Relaxed structures from a DFT study of a Si vacancy near the interface of SiO2 on 4H-SiC(11-20)

They can include metastable forms and reference structures, such as a clean host or a free molecule. Learned potentials proposed many of the starting structures, and made any amorphous part.

A periodic cell (C80H4O57Si105, charge +1, net moment 1 μB), relaxed in r2SCAN:
246
Lattice="10.6618 0 0 0 10.0772 0 0.455 0.5969 26.1351" pbc="T T T"
C 8.138 2.084 0.549
Si 2.746 0.169 0.564
C 2.792 2.099 0.573
Si 1.39 7.576 0.579
C 6.486 9.498 0.581
Si 8.207 0.122 0.707
Si 4.607 5.201 0.719
C 4.662 7.103 0.685
Si 6.449 7.624 0.72
C 0.998 9.451 0.721
Si 0.979 2.617 0.765
Si 6.355 2.715 0.776
C 0.876 4.564 0.802
C 6.375 4.606 0.837
Si 9.847 5.324 0.934
O 9.537 7.152 1.135
Si 5.449 0.137 2.138
C 3.638 9.617 2.147
C 0.084 1.965 2.244
C 5.452 2.023 2.237
Si 3.685 2.661 2.171
Si 9.003 2.662 2.157
C 3.684 4.549 2.222
C 1.942 7.027 2.235
Si 3.715 7.718 2.216
C 8.985 4.553 2.319
Si 1.91 5.155 2.274
C 7.395 7.157 2.321
C 8.999 9.376 2.281
Si 0.111 10.114 2.264
Si 7.249 5.225 2.359
C 8.874 7.741 2.419
C 9.764 7.161 3.639
Si 2.787 0.157 3.736
C 8.116 2.022 3.709
C 2.774 2.052 3.722
C 4.579 7.085 3.75
Si 0.969 7.711 3.718
C 6.315 9.601 3.724
Si 8.1 0.12 3.763
Si 0.984 2.649 3.78
Si 6.333 2.651 3.78
C 0.983 4.556 3.792
C 6.327 4.554 3.823
Si 4.554 5.182 3.782
Si 9.865 5.21 3.811
Si 6.345 7.73 3.799
C 1.022 9.582 3.781
Si 0.111 0.144 5.318
Si 5.434 0.156 5.292
C 0.108 2.038 5.315
C 5.439 2.047 5.309
Si 3.659 2.671 5.29
Si 8.995 2.663 5.29
C 3.658 4.561 5.308
C 8.989 4.563 5.328
Si 1.88 5.183 5.326
C 1.854 7.077 5.27
C 7.21 7.09 5.326
Si 3.652 7.71 5.286
Si 8.973 7.727 5.303
C 3.662 9.599 5.279
C 8.986 9.606 5.31
Si 7.21 5.192 5.354
C 2.773 2.047 6.827
C 8.102 2.054 6.833
C 4.538 7.088 6.825
C 9.884 7.085 6.817
Si 0.997 7.71 6.839
C 0.996 9.597 6.847
C 6.323 9.603 6.831
Si 2.774 10.23 6.836
Si 8.099 0.159 6.851
Si 0.996 2.67 6.862
Si 6.323 2.673 6.86
C 0.998 4.558 6.86
C 6.323 4.561 6.871
Si 4.547 5.192 6.856
Si 9.885 5.189 6.863
Si 6.318 7.716 6.855
C 5.436 2.05 8.394
C 10.767 2.051 8.401
Si 3.658 2.671 8.38
Si 8.991 2.677 8.389
C 3.664 4.56 8.389
C 8.997 4.566 8.39
Si 1.89 5.192 8.402
Si 7.219 5.195 8.405
C 1.887 7.088 8.375
C 7.219 7.091 8.379
Si 3.663 7.712 8.374
Si 8.996 7.716 8.377
C 3.659 9.6 8.373
C 8.99 9.604 8.379
Si 5.435 10.234 8.385
Si 10.768 10.233 8.396
C 2.767 2.046 9.906
C 8.1 2.053 9.925
Si 6.323 2.675 9.945
C 1.007 4.565 9.941
C 6.337 4.564 9.938
Si 4.561 5.192 9.932
Si 9.894 5.197 9.927
C 4.564 7.086 9.897
C 9.897 7.092 9.908
Si 1.008 7.717 9.926
Si 6.341 7.717 9.921
C 0.991 9.608 9.932
C 6.323 9.606 9.92
Si 2.769 10.23 9.924
Si 8.101 10.234 9.925
Si 0.993 2.677 9.955
Si 3.65 2.67 11.444
C 7.258 7.095 11.444
Si 3.683 7.703 11.437
C 5.426 2.057 11.487
C 10.755 2.07 11.514
Si 8.984 2.681 11.47
C 3.676 4.552 11.467
C 9.014 4.569 11.459
Si 1.91 5.199 11.484
Si 7.236 5.198 11.473
C 1.908 7.094 11.457
Si 9.03 7.725 11.46
C 3.658 9.593 11.46
C 8.987 9.611 11.457
Si 5.422 10.242 11.465
Si 10.764 10.247 11.482
C 2.72 2.027 12.925
C 4.629 7.029 12.911
C 8.067 2.039 13.001
Si 6.313 2.681 13.049
C 6.361 4.564 13.027
Si 4.579 5.152 13.017
Si 9.933 5.221 12.978
C 9.938 7.104 13.002
Si 1.058 7.734 13.02
Si 6.365 7.732 12.962
C 0.982 9.61 13.016
C 6.286 9.623 12.996
Si 2.749 10.224 13.002
Si 8.065 10.218 12.996
Si 1.002 2.716 13.071
C 1.065 4.614 13.056
Si 3.848 7.673 14.422
Si 3.55 2.589 14.455
Si 8.957 2.722 14.452
C 9.021 4.601 14.486
Si 7.274 5.295 14.504
C 2.061 7.2 14.55
C 7.251 7.154 14.503
Si 9.009 7.694 14.531
C 3.706 9.515 14.497
C 8.973 9.549 14.472
Si 10.681 10.21 14.521
C 5.339 2.036 14.58
C 10.703 2.028 14.593
C 3.708 4.493 14.605
Si 1.976 5.32 14.614
Si 5.433 10.218 14.595
H 8.481 9.925 15.377
H 2.848 2.073 15.645
O 0.945 5.044 15.841
O 4.764 7.263 15.756
O 3.046 9.47 15.825
O 6.195 9.468 15.846
O 5.452 2.692 15.895
O 6.428 5.003 15.87
Si 9.999 5.302 15.927
O 9.692 6.915 15.855
O 0.544 9.463 15.875
O 8.433 2.327 15.974
O 0.322 2.42 16.002
Si 4.978 4.287 16.005
Si 6.305 7.822 15.983
Si 1.765 8.404 15.981
Si 9.668 2.79 16.953
O 9.583 4.411 17.231
O 7.014 7.513 17.423
O 1.632 7.628 17.386
O 4.374 4.646 17.45
O 9.673 2.041 18.353
Si 7.246 8.133 18.917
Si 4.601 4.324 19.007
Si 1.782 7.827 18.978
O 8.696 8.863 19.068
O 5.944 9.081 19.129
O 3.372 8.079 19.172
O 4.029 2.868 19.319
O 6.175 4.328 19.363
O 0.704 8.948 19.455
O 3.797 10.473 19.605
Si 4.482 9.053 19.81
Si 9.352 2.122 19.929
O 3.837 5.383 19.939
O 1.482 6.52 19.896
O 7.258 7.067 20.128
Si 9.909 9.229 20.105
Si 3.341 1.767 20.237
O 1.748 2.007 20.239
O 7.799 2.437 20.202
O 9.743 0.692 20.532
O 10.218 3.251 20.698
Si 6.918 3.699 20.656
Si 2.553 5.749 20.842
Si 1.039 3.022 21.278
O 7.812 4.852 21.339
O 1.826 4.427 21.41
O 4.682 8.661 21.366
O 9.831 8.47 21.544
Si 7.236 6.336 21.563
O 3.738 1.798 21.806
O 5.835 3.284 21.767
O 5.713 6.322 22.113
O 3.108 6.656 22.087
Si 4.535 7.399 22.357
Si 5.013 2.245 22.661
O 8.124 7.007 22.74
O 1.032 2.354 22.77
Si 8.995 8.346 22.912
O 5.928 0.964 22.981
O 8.043 9.595 23.235
O 4.753 8.008 23.848
Si 7.19 0.685 23.927
O 8.143 1.998 23.99
O 4.54 2.913 24.046
Si 0.89 3.19 24.135
O 10.067 3.83 24.078
O 9.971 8.187 24.213
O 2.241 4.093 24.339
O 7.67 4.566 24.493
Si 8.702 3.29 24.782
Si 3.644 3.697 25.116
Si 4.255 8.434 25.306
O 3.92 10.045 25.449
O 6.486 10.41 25.371
O 4.357 5.106 25.537
Si 7.812 5.814 25.536
O 7.49 7.429 25.496
O 2.814 7.711 25.494
O 0.794 2.469 25.587
Si 10.608 8.506 25.631
H 6.054 2.905 25.724
O 9.447 5.797 25.721
O 11.092 10.095 25.748
H 1.809 5.518 26.022

A periodic cell (C80H4O57Si105, charge +2), relaxed in r2SCAN:
246
Lattice="10.6618 0 0 0 10.0772 0 0.455 0.5969 26.1351" pbc="T T T"
C 8.111 2.167 0.541
Si 2.779 0.169 0.625
C 2.817 2.086 0.584
Si 1.016 2.634 0.737
Si 4.587 5.211 0.716
C 4.61 7.103 0.675
Si 6.439 7.641 0.671
C 6.437 9.543 0.685
Si 8.125 0.317 0.806
Si 6.332 2.77 0.767
C 0.935 4.547 0.775
C 6.367 4.651 0.812
Si 9.912 5.312 0.832
C 1.02 9.495 0.771
C 9.925 7.262 1.008
Si 1.157 7.666 0.965
Si 9.022 2.732 2.144
Si 0.094 0.22 2.209
Si 5.432 0.173 2.164
C 5.461 2.059 2.243
Si 3.69 2.681 2.177
C 3.699 4.562 2.23
C 7.559 7.157 2.23
Si 3.752 7.726 2.248
C 3.664 9.629 2.186
C 0.113 2.072 2.251
C 9.033 4.577 2.28
Si 1.931 5.166 2.285
Si 7.287 5.204 2.315
C 9.089 7.338 2.283
C 2.02 7.031 2.391
C 9.813 7.13 3.595
Si 2.786 0.181 3.729
C 2.787 2.07 3.727
C 8.136 2.103 3.711
C 4.672 7.111 3.743
C 0.972 9.61 3.728
C 6.386 9.614 3.681
Si 8.107 0.25 3.77
Si 1.013 2.688 3.798
Si 6.341 2.697 3.774
C 1.019 4.574 3.806
C 6.363 4.591 3.803
Si 4.587 5.21 3.775
Si 9.909 5.166 3.802
Si 1.014 7.717 3.779
Si 6.455 7.731 3.769
C 9.022 9.618 5.232
Si 0.136 0.179 5.307
Si 5.463 0.178 5.282
C 0.129 2.065 5.315
C 5.465 2.068 5.296
Si 3.682 2.694 5.29
Si 9.026 2.7 5.304
C 3.692 4.587 5.301
C 9.021 4.589 5.322
Si 1.917 5.211 5.338
Si 7.242 5.21 5.348
C 1.902 7.11 5.309
C 7.254 7.105 5.315
Si 3.709 7.73 5.286
Si 9 7.725 5.267
C 3.683 9.619 5.26
Si 2.803 0.177 6.834
Si 8.119 0.181 6.828
C 2.8 2.07 6.821
C 8.128 2.071 6.821
C 4.576 7.109 6.822
C 9.919 7.114 6.789
C 1.023 9.623 6.827
C 6.349 9.622 6.809
Si 1.024 2.694 6.868
Si 6.348 2.694 6.857
C 1.028 4.582 6.859
C 6.353 4.581 6.858
Si 4.577 5.213 6.856
Si 9.92 5.216 6.862
Si 1.034 7.736 6.857
Si 6.35 7.734 6.85
C 9.018 9.623 8.345
C 5.462 2.07 8.382
C 10.793 2.073 8.394
Si 3.684 2.693 8.38
Si 9.019 2.698 8.388
C 3.693 4.582 8.382
C 9.025 4.587 8.378
Si 1.919 5.214 8.408
Si 7.247 5.215 8.402
C 1.917 7.111 8.381
C 7.249 7.11 8.366
Si 3.692 7.732 8.376
Si 9.024 7.735 8.364
C 3.686 9.62 8.361
Si 5.459 10.254 8.38
Si 10.796 10.258 8.387
C 2.792 2.065 9.897
C 8.124 2.072 9.912
Si 6.348 2.694 9.942
C 1.032 4.584 9.936
C 6.363 4.583 9.928
Si 4.587 5.211 9.933
Si 9.92 5.216 9.925
C 4.591 7.105 9.89
C 9.921 7.112 9.893
Si 1.032 7.737 9.93
Si 6.367 7.734 9.918
C 1.014 9.628 9.918
C 6.349 9.624 9.905
Si 2.793 10.25 9.919
Si 8.125 10.254 9.911
Si 1.018 2.697 9.956
Si 3.673 2.687 11.441
C 9.037 4.587 11.449
C 7.28 7.111 11.437
Si 3.705 7.72 11.434
C 3.68 9.61 11.448
C 9.01 9.628 11.438
C 5.45 2.073 11.476
C 10.778 2.087 11.506
Si 9.008 2.698 11.465
C 3.699 4.569 11.46
Si 1.932 5.217 11.485
Si 7.259 5.214 11.472
C 1.929 7.111 11.453
Si 9.051 7.742 11.454
Si 5.445 10.259 11.459
Si 10.786 10.265 11.476
C 2.741 2.042 12.915
C 4.649 7.043 12.901
C 8.089 2.054 12.989
Si 6.336 2.695 13.044
C 6.381 4.578 13.02
Si 4.6 5.166 13.015
Si 9.953 5.237 12.976
C 9.954 7.12 12.993
Si 6.385 7.745 12.961
Si 1.075 7.75 13.017
C 1.001 9.626 13.006
C 6.308 9.636 12.985
Si 2.768 10.24 12.995
Si 8.086 10.234 12.985
Si 1.024 2.732 13.069
C 1.084 4.629 13.05
Si 3.571 2.599 14.448
Si 8.977 2.736 14.446
Si 3.86 7.686 14.409
C 9.039 4.616 14.48
Si 7.289 5.306 14.507
C 2.075 7.214 14.539
C 7.263 7.167 14.506
Si 9.023 7.708 14.53
C 3.724 9.528 14.485
C 8.991 9.563 14.461
Si 10.699 10.225 14.516
C 5.361 2.045 14.569
C 10.723 2.042 14.589
C 3.727 4.504 14.598
Si 1.995 5.333 14.611
Si 5.452 10.227 14.59
H 8.494 9.943 15.362
H 2.867 2.079 15.634
O 4.763 7.266 15.742
O 0.962 5.057 15.835
O 3.062 9.486 15.81
O 6.205 9.47 15.841
O 5.473 2.696 15.882
O 6.437 5.012 15.868
Si 10.017 5.315 15.925
O 9.707 6.928 15.85
O 0.56 9.473 15.867
O 8.448 2.339 15.963
O 0.337 2.433 15.996
Si 4.991 4.288 16.005
Si 6.3 7.824 15.988
Si 1.785 8.417 15.974
Si 9.68 2.801 16.947
O 9.597 4.422 17.225
O 4.364 4.605 17.448
O 6.947 7.494 17.447
O 1.661 7.627 17.367
O 9.678 2.05 18.345
Si 7.165 8.107 18.946
Si 4.565 4.253 19.003
Si 1.736 7.769 18.97
O 8.621 8.829 19.05
O 5.862 9.048 19.179
O 4.059 2.763 19.293
O 3.321 7.981 19.257
O 6.128 4.327 19.39
O 0.644 8.887 19.422
O 3.677 10.387 19.648
O 1.395 6.433 19.833
Si 9.318 2.094 19.913
O 3.74 5.259 19.936
Si 4.407 8.994 19.877
Si 9.851 9.189 20.062
Si 3.311 1.723 20.242
O 1.727 2.012 20.239
O 7.768 2.432 20.167
O 7.169 7.06 20.179
O 9.698 0.652 20.492
O 10.163 3.196 20.739
Si 6.889 3.68 20.661
Si 2.455 5.681 20.807
Si 0.989 2.976 21.299
O 7.742 4.845 21.376
O 4.609 8.632 21.447
O 1.727 4.399 21.457
O 9.754 8.426 21.492
Si 7.157 6.326 21.613
O 3.719 1.764 21.812
O 5.837 3.21 21.781
O 3.003 6.6 22.036
O 5.647 6.329 22.218
Si 4.396 7.345 22.396
Si 4.997 2.192 22.67
O 1.006 2.281 22.787
O 8.084 6.989 22.776
Si 8.977 8.324 22.886
O 5.884 0.904 23.056
O 8.016 9.569 23.258
O 4.372 7.864 23.939
Si 7.191 0.676 23.954
O 8.099 2.024 23.959
O 4.544 2.894 24.052
Si 0.876 3.12 24.145
O 10.07 3.801 24.083
O 10.049 8.199 24.121
O 2.225 4.026 24.363
O 7.627 4.58 24.451
Si 8.668 3.316 24.73
Si 3.649 3.675 25.113
Si 3.949 8.337 25.398
O 4.334 5.1 25.544
Si 7.801 5.834 25.484
O 7.492 7.463 25.456
Si 10.213 8.925 25.531
O 3.828 9.979 25.498
O 6.537 10.532 25.469
O 0.774 2.413 25.619
O 0.951 9.808 25.567
H 6.039 2.954 25.717
O 9.416 5.733 25.686
O 9.198 10.162 25.704
O 2.464 7.719 25.794
H 1.895 5.536 26.026

A periodic cell (C80H4O57Si105, charge +2), relaxed in r2SCAN:
246
Lattice="10.6618 0 0 0 10.0772 0 0.455 0.5969 26.1351" pbc="T T T"
O 10.349 7.048 0.494
Si 2.674 0.091 0.553
C 2.768 2.012 0.568
C 8.099 2.068 0.559
C 0.892 9.343 0.617
C 6.416 9.514 0.59
Si 0.972 2.539 0.712
C 0.923 4.47 0.741
Si 4.578 5.164 0.719
Si 9.95 5.294 0.74
C 4.589 7.064 0.688
Si 6.388 7.642 0.682
Si 8.101 0.144 0.799
Si 6.332 2.728 0.775
C 6.363 4.626 0.826
Si 1.282 7.575 0.812
Si 5.39 0.139 2.131
Si 9.003 2.683 2.123
C 3.594 9.586 2.147
C 0.067 1.932 2.208
C 5.426 2.023 2.235
Si 3.653 2.627 2.166
C 3.665 4.518 2.221
C 9.035 4.608 2.215
Si 3.701 7.692 2.242
Si 0.064 10.086 2.214
Si 1.893 5.104 2.272
Si 7.279 5.236 2.326
C 1.939 6.983 2.341
C 7.449 7.185 2.283
C 8.943 9.364 2.327
C 8.753 7.873 2.641
C 9.721 7.193 3.598
Si 2.759 0.147 3.734
C 2.75 2.04 3.721
C 8.108 2.053 3.694
C 0.99 9.579 3.749
C 6.289 9.607 3.718
Si 8.058 0.161 3.814
Si 0.959 2.631 3.765
Si 6.314 2.661 3.77
C 0.958 4.547 3.782
C 6.338 4.564 3.796
Si 4.551 5.166 3.773
Si 9.842 5.214 3.767
C 4.582 7.072 3.755
Si 0.954 7.72 3.772
Si 6.324 7.742 3.82
Si 0.094 0.151 5.313
Si 5.408 0.162 5.299
C 0.091 2.038 5.305
C 5.427 2.052 5.301
Si 3.643 2.668 5.288
Si 8.985 2.675 5.289
C 3.649 4.559 5.298
C 8.981 4.576 5.298
Si 1.867 5.175 5.322
Si 7.2 5.189 5.347
C 1.839 7.074 5.293
C 7.199 7.092 5.321
Si 3.642 7.707 5.3
Si 8.939 7.747 5.347
C 3.639 9.595 5.275
C 8.965 9.615 5.317
C 2.763 2.047 6.824
C 8.091 2.062 6.826
C 4.527 7.087 6.827
C 9.877 7.087 6.816
C 0.982 9.599 6.838
C 6.309 9.606 6.828
Si 2.76 10.231 6.842
Si 8.083 0.171 6.869
Si 0.986 2.669 6.862
Si 6.31 2.677 6.861
C 0.988 4.557 6.853
C 6.314 4.565 6.861
Si 4.535 5.19 6.857
Si 9.877 5.188 6.853
Si 0.991 7.713 6.859
Si 6.301 7.719 6.866
C 5.428 2.052 8.39
C 10.759 2.053 8.396
Si 3.65 2.672 8.384
Si 8.984 2.681 8.391
C 3.656 4.561 8.386
C 8.99 4.57 8.378
Si 1.882 5.192 8.405
Si 7.211 5.196 8.404
C 1.879 7.089 8.382
C 7.21 7.093 8.377
Si 3.654 7.713 8.386
Si 8.983 7.721 8.39
C 3.649 9.601 8.372
C 8.98 9.607 8.381
Si 5.423 10.237 8.393
Si 10.759 10.237 8.4
C 2.761 2.047 9.906
C 8.094 2.056 9.92
Si 6.317 2.677 9.948
C 1.002 4.566 9.939
C 6.332 4.566 9.934
Si 4.556 5.192 9.937
Si 9.89 5.198 9.926
C 4.559 7.087 9.899
C 9.891 7.093 9.906
Si 1.002 7.719 9.937
Si 6.334 7.719 9.931
C 0.985 9.61 9.93
C 6.317 9.607 9.92
Si 2.763 10.232 9.931
Si 8.094 10.238 9.934
Si 0.988 2.678 9.959
Si 3.646 2.671 11.45
C 7.254 7.096 11.447
Si 3.68 7.703 11.447
C 5.423 2.058 11.485
C 10.753 2.071 11.514
Si 8.982 2.683 11.469
C 3.674 4.553 11.468
C 9.012 4.571 11.453
Si 1.908 5.2 11.488
Si 7.234 5.199 11.475
C 1.904 7.094 11.46
Si 9.026 7.727 11.467
C 3.655 9.593 11.461
C 8.984 9.612 11.458
Si 5.418 10.243 11.473
Si 10.761 10.248 11.489
C 2.72 2.027 12.928
C 4.629 7.029 12.916
C 8.065 2.039 12.992
C 6.361 4.564 13.026
Si 4.579 5.151 13.024
Si 9.935 5.223 12.977
C 9.937 7.106 13.002
Si 1.058 7.735 13.028
Si 6.365 7.732 12.974
C 0.982 9.611 13.019
C 6.286 9.622 12.999
Si 2.749 10.224 13.009
Si 8.065 10.219 13.001
Si 1.002 2.717 13.077
Si 6.312 2.681 13.05
C 1.065 4.614 13.057
Si 8.955 2.724 14.442
Si 3.854 7.672 14.433
Si 3.552 2.586 14.461
C 9.025 4.603 14.48
Si 7.279 5.296 14.505
C 7.251 7.156 14.516
Si 9.01 7.695 14.537
C 3.71 9.514 14.499
C 8.974 9.55 14.476
Si 10.682 10.208 14.531
C 5.342 2.032 14.579
C 10.7 2.026 14.594
C 3.713 4.491 14.614
Si 1.979 5.319 14.621
C 2.064 7.199 14.552
Si 5.437 10.215 14.604
H 8.48 9.925 15.381
H 2.848 2.067 15.648
O 0.946 5.041 15.843
O 4.77 7.262 15.768
O 3.048 9.474 15.824
O 5.46 2.684 15.892
O 6.44 4.997 15.87
Si 10.001 5.302 15.927
O 9.697 6.915 15.855
O 0.545 9.453 15.882
O 6.198 9.466 15.857
O 8.414 2.332 15.954
O 0.305 2.423 16.002
Si 4.993 4.278 16.01
Si 6.311 7.822 16.013
Si 1.774 8.401 15.987
Si 9.642 2.794 16.94
O 9.57 4.413 17.225
O 1.686 7.613 17.388
O 4.425 4.617 17.472
O 7.015 7.523 17.465
O 9.612 2.037 18.333
Si 4.674 4.286 19.022
Si 1.849 7.827 18.977
Si 7.305 8.15 18.954
O 8.761 8.888 19.03
O 3.451 8.024 19.181
O 5.998 9.086 19.203
O 4.22 2.781 19.315
O 6.23 4.409 19.438
O 0.787 8.986 19.408
O 3.772 10.415 19.645
Si 4.521 9.027 19.85
Si 9.352 2.142 19.915
O 3.816 5.28 19.936
O 1.518 6.544 19.923
Si 9.987 9.267 20.048
Si 3.414 1.758 20.231
O 1.836 2.084 20.202
O 7.391 7.133 20.218
O 7.818 2.474 20.265
O 9.793 0.721 20.504
O 10.254 3.276 20.633
Si 6.969 3.76 20.726
Si 2.571 5.722 20.845
Si 1.056 3.036 21.242
O 7.89 4.89 21.415
O 4.697 8.645 21.415
O 1.796 4.451 21.465
O 9.947 8.511 21.486
Si 7.413 6.407 21.66
O 3.8 1.798 21.805
O 5.888 3.332 21.844
O 3.209 6.568 22.084
O 5.901 6.438 22.261
Si 4.585 7.369 22.387
Si 5.08 2.222 22.662
O 0.988 2.322 22.723
O 8.409 7.019 22.817
O 6.009 0.932 22.938
Si 9.238 8.415 22.916
O 8.149 9.557 23.261
Si 7.259 0.654 23.902
O 4.578 7.911 23.918
O 8.179 1.993 23.958
O 4.577 2.818 24.077
Si 0.88 3.128 24.104
O 10.082 3.829 24.128
O 10.438 8.501 24.089
O 2.251 3.992 24.33
O 7.64 4.544 24.485
Si 8.688 3.282 24.767
Si 3.651 3.609 25.11
Si 4.072 8.337 25.353
O 6.518 10.467 25.358
O 0.783 2.342 25.539
Si 7.773 5.823 25.496
O 7.45 7.446 25.48
Si 10.645 9.193 25.531
O 3.857 9.963 25.457
O 4.334 5.034 25.55
O 2.568 7.7 25.631
H 6.038 2.925 25.723
O 9.395 5.827 25.652
O 9.361 10.113 25.699
H 1.921 5.428 26

A periodic cell (C80H4O57Si105, charge +2), relaxed in r2SCAN:
246
Lattice="10.6618 0 0 0 10.0772 0 0.455 0.5969 26.1351" pbc="T T T"
Si 2.842 0.133 0.625
C 8.145 2.036 0.565
C 2.849 2.054 0.59
C 6.433 9.531 0.615
Si 4.609 5.188 0.729
C 4.606 7.074 0.689
Si 1.145 7.63 0.683
Si 6.396 7.66 0.686
C 1.102 9.498 0.692
Si 8.154 0.076 0.77
Si 1.043 2.526 0.769
Si 6.375 2.726 0.785
C 0.975 4.473 0.766
C 6.402 4.632 0.84
Si 9.94 5.034 0.833
Si 0.116 0.06 2.222
Si 5.449 0.152 2.164
Si 9.019 2.623 2.163
Si 3.699 2.662 2.19
C 3.691 4.549 2.234
Si 3.687 7.709 2.22
C 3.679 9.607 2.2
C 0.102 1.968 2.255
C 5.466 2.04 2.251
C 9.021 4.538 2.286
Si 1.92 5.157 2.284
Si 7.287 5.239 2.348
C 1.892 7.028 2.266
C 7.479 7.186 2.281
C 8.995 9.364 2.318
C 8.795 7.867 2.628
C 9.747 7.186 3.595
C 8.128 2.035 3.723
C 2.782 2.057 3.733
C 4.583 7.084 3.745
Si 0.976 7.731 3.748
C 6.334 9.608 3.736
Si 8.098 0.147 3.819
Si 2.798 0.162 3.751
Si 0.993 2.653 3.794
Si 6.341 2.667 3.789
C 0.987 4.566 3.791
C 6.355 4.571 3.815
Si 4.569 5.184 3.787
Si 9.872 5.213 3.797
Si 6.339 7.745 3.817
C 1.026 9.593 3.753
Si 0.126 0.157 5.318
Si 5.437 0.167 5.309
C 0.117 2.046 5.321
C 5.449 2.058 5.313
Si 3.667 2.678 5.302
Si 9.01 2.675 5.307
C 3.669 4.568 5.31
C 9 4.577 5.316
Si 1.89 5.191 5.333
C 1.858 7.087 5.283
C 7.216 7.096 5.321
Si 3.66 7.718 5.299
C 3.667 9.605 5.29
C 9 9.614 5.323
Si 7.219 5.196 5.362
Si 8.96 7.748 5.35
C 2.782 2.054 6.833
C 8.111 2.064 6.837
C 4.545 7.094 6.829
C 9.895 7.09 6.82
C 1.005 9.605 6.844
C 6.332 9.611 6.836
Si 2.782 0.161 6.851
Si 8.106 0.172 6.874
Si 1.007 2.676 6.875
Si 6.33 2.681 6.871
C 1.007 4.565 6.86
C 6.331 4.569 6.871
Si 4.553 5.198 6.866
Si 9.896 5.193 6.867
Si 1.01 7.72 6.855
Si 6.318 7.724 6.87
C 5.443 2.057 8.397
C 10.774 2.058 8.404
Si 3.665 2.678 8.391
Si 9 2.684 8.401
C 3.671 4.567 8.391
C 9.004 4.573 8.388
Si 1.897 5.198 8.412
Si 7.226 5.201 8.413
C 1.894 7.095 8.381
C 7.225 7.096 8.38
Si 3.669 7.719 8.386
Si 8.998 7.725 8.394
C 3.666 9.606 8.379
C 8.998 9.611 8.386
Si 5.44 10.241 8.398
Si 10.776 10.242 8.404
C 2.773 2.051 9.909
C 8.106 2.059 9.927
C 1.013 4.57 9.942
C 6.343 4.57 9.94
Si 4.567 5.197 9.941
Si 9.901 5.202 9.934
C 4.57 7.091 9.899
C 9.902 7.097 9.911
Si 1.013 7.724 9.936
Si 6.344 7.723 9.932
C 0.997 9.614 9.933
C 6.329 9.611 9.924
Si 2.775 10.237 9.934
Si 8.106 10.242 9.938
Si 1 2.683 9.965
Si 6.329 2.681 9.955
C 7.262 7.099 11.447
Si 3.686 7.707 11.443
C 5.431 2.061 11.489
C 10.76 2.074 11.516
Si 3.654 2.674 11.452
Si 8.99 2.686 11.477
C 3.68 4.556 11.469
C 9.019 4.574 11.459
Si 1.914 5.204 11.491
Si 7.241 5.202 11.481
C 1.911 7.098 11.458
Si 9.032 7.73 11.47
C 3.662 9.597 11.462
C 8.992 9.616 11.461
Si 5.426 10.247 11.474
Si 10.767 10.252 11.49
C 2.723 2.03 12.926
C 4.632 7.031 12.908
C 8.071 2.043 13.001
C 6.364 4.566 13.029
Si 4.582 5.154 13.023
Si 9.936 5.226 12.984
C 9.938 7.109 13.005
Si 1.058 7.738 13.024
Si 6.367 7.734 12.969
C 0.984 9.614 13.019
C 6.29 9.625 12.999
Si 2.75 10.228 13.007
Si 8.068 10.223 13.004
Si 1.006 2.72 13.077
Si 6.317 2.684 13.055
C 1.067 4.617 13.057
Si 3.844 7.675 14.416
Si 3.553 2.588 14.459
Si 8.96 2.726 14.454
C 9.023 4.606 14.488
Si 7.274 5.296 14.512
C 2.06 7.201 14.542
C 7.248 7.155 14.51
Si 9.007 7.698 14.54
C 3.708 9.517 14.495
C 8.974 9.553 14.479
Si 10.683 10.212 14.53
C 5.343 2.035 14.582
C 10.706 2.031 14.596
C 3.71 4.493 14.607
Si 1.978 5.322 14.617
Si 5.434 10.217 14.601
H 8.481 9.929 15.383
H 2.849 2.069 15.646
O 4.75 7.254 15.748
O 0.946 5.048 15.841
O 3.047 9.47 15.82
O 5.453 2.688 15.895
O 6.423 5.001 15.874
Si 10.001 5.308 15.931
O 9.691 6.919 15.86
O 0.547 9.458 15.879
O 6.189 9.46 15.85
O 8.432 2.332 15.971
O 0.323 2.428 16.001
Si 4.976 4.281 16.011
Si 6.286 7.813 15.988
Si 1.77 8.4 15.977
Si 9.666 2.798 16.949
O 9.581 4.416 17.232
O 6.948 7.485 17.44
O 1.659 7.597 17.366
O 4.356 4.614 17.454
O 9.669 2.047 18.346
Si 7.198 8.146 18.911
Si 4.576 4.289 19.011
Si 1.76 7.81 18.96
O 8.643 8.899 18.953
O 5.891 9.083 19.146
O 3.349 8.028 19.209
O 4.096 2.796 19.322
O 6.141 4.381 19.391
O 0.675 8.957 19.357
O 3.699 10.423 19.655
Si 4.438 9.029 19.845
Si 9.317 2.117 19.913
O 3.738 5.295 19.933
O 1.42 6.517 19.889
Si 9.868 9.234 19.979
O 7.767 2.458 20.172
O 7.257 7.123 20.163
Si 3.337 1.756 20.26
O 1.755 2.058 20.259
O 9.705 0.675 20.49
O 10.173 3.23 20.715
Si 6.906 3.725 20.655
Si 2.479 5.731 20.834
Si 0.993 3.027 21.295
O 7.804 4.874 21.341
O 9.75 8.402 21.362
O 4.652 8.648 21.406
O 1.727 4.452 21.471
Si 7.238 6.361 21.582
O 3.754 1.791 21.829
O 5.85 3.291 21.789
O 3.075 6.622 22.065
O 5.72 6.344 22.159
Si 4.484 7.367 22.369
Si 5.05 2.22 22.66
O 0.971 2.333 22.784
O 8.159 7.002 22.766
Si 9.053 8.343 22.797
O 5.987 0.948 22.966
O 8.097 9.579 23.2
Si 7.256 0.672 23.905
O 4.567 7.909 23.901
O 10.248 8.26 23.919
O 8.2 2.009 23.956
O 4.603 2.86 24.074
Si 0.911 3.148 24.159
O 10.121 3.877 24.197
O 2.284 4.01 24.356
O 7.742 4.589 24.532
Si 8.728 3.275 24.79
Si 3.695 3.643 25.124
Si 4.077 8.347 25.35
Si 10.561 8.994 25.299
O 1.137 10.076 25.387
O 6.553 10.507 25.381
Si 7.817 5.872 25.532
O 7.442 7.469 25.473
O 3.953 9.98 25.505
O 0.792 2.418 25.615
O 4.373 5.07 25.553
O 2.59 7.705 25.612
H 6.082 2.944 25.724
O 9.295 9.919 25.686
O 9.462 6.012 25.755
H 1.905 5.451 25.995
